Relaxed surfaces of LiNb2O5 (Cmcm)

Miller indices refer to the conventional cell with roughly a = 3.9 Å, b = 10.0 Å, c = 10.6 Å. A slab's termination, or an adsorbate's site, needn't be the most stable one. Unless it was free, the lattice is the bulk crystal's, which may come from another functional.

A (110) slab with F added as an adsorbate (FLi12Nb24O60), relaxed in r2SCAN with the first 48 atoms held:
97
Lattice="-10.6353 0 0 -5.3176 -10.4271 0 0 0 24.2808" pbc="T T F"
O -9.406 -4.745 6.233
O -4.088 -4.745 6.233
O -9.406 -0.469 6.233
O -4.088 -0.469 6.233
O -13.89 -7.82 6.539
O -8.572 -7.82 6.539
Li -8.337 -2.607 6.823
Li -3.02 -2.607 6.823
Nb -13.356 -9.663 6.917
Nb -8.039 -9.663 6.917
Nb -13.356 -5.978 6.917
Nb -8.039 -5.978 6.917
O -12.373 -4.019 7.103
O -7.055 -4.019 7.103
O -7.055 -1.195 7.103
O -1.737 -1.195 7.103
O -11.526 -9.287 7.257
O -6.208 -9.287 7.257
O -11.526 -6.354 7.257
O -6.208 -6.354 7.257
Li -10.399 -7.82 7.683
Li -5.082 -7.82 7.683
Nb -10.697 -4.492 7.681
Nb -5.379 -4.492 7.681
Nb -10.697 -0.721 7.681
Nb -5.379 -0.721 7.681
O -10.061 -2.607 7.961
O -4.743 -2.607 7.961
O -14.365 -9.702 8.533
O -9.047 -9.702 8.533
O -9.047 -5.939 8.533
O -3.73 -5.939 8.533
O -11.016 -4.747 9.675
O -5.698 -4.747 9.675
O -5.698 -0.466 9.675
O -0.38 -0.466 9.675
Li -9.749 -2.607 10.125
Li -4.432 -2.607 10.125
O -10.131 -7.82 10.347
O -4.813 -7.82 10.347
Nb -14.753 -9.634 10.495
Nb -9.435 -9.634 10.495
Nb -9.435 -6.007 10.495
Nb -4.117 -6.007 10.495
O -8.542 -4.037 10.641
O -3.224 -4.037 10.641
O -8.542 -1.177 10.641
O -3.224 -1.177 10.641
O -13.071 -9.253 11.13
O -7.762 -9.249 11.146
O -13.074 -6.397 11.129
O -7.754 -6.39 11.135
Nb -12.184 -4.427 11.286
Nb -6.864 -4.421 11.288
Nb -6.864 -0.796 11.283
Nb -1.561 -0.795 11.349
O -6.162 -2.609 11.44
O -11.493 -2.599 11.48
Li -11.865 -7.83 11.655
Li -6.554 -7.822 11.662
O -5.274 -9.966 12.093
O -10.617 -9.94 12.089
O -10.598 -5.694 12.104
O -5.281 -5.681 12.108
O -12.583 -4.529 13.238
O -7.255 -4.485 13.245
O -7.255 -0.746 13.232
O -1.909 -0.675 13.305
O -11.538 -7.838 13.801
O -6.2 -7.823 13.779
Li -11.225 -2.577 14.029
Li -5.858 -2.607 13.998
Nb -10.864 -9.703 14.086
Nb -5.599 -9.716 14.09
Nb -10.894 -5.947 14.097
Nb -5.587 -5.937 14.099
O -4.682 -1.147 14.328
O -10.078 -4.079 14.473
O -4.75 -4.081 14.479
O -10.057 -1.149 14.479
O -14.532 -9.262 14.691
O -9.233 -9.225 14.714
O -9.233 -6.416 14.702
O -3.928 -6.414 14.727
Nb -2.925 -4.476 14.851
Nb -8.256 -4.443 14.862
Nb -8.238 -0.765 14.851
Li -13.274 -7.836 14.979
Li -7.919 -7.846 15.034
Nb -2.974 -0.805 15.071
O -7.718 -2.611 15.239
O -2.361 -2.631 15.223
O -12.139 -10.002 15.522
O -6.821 -9.911 15.513
O -12.188 -5.7 15.535
O -6.873 -5.691 15.526
F -3.502 -0.718 16.89
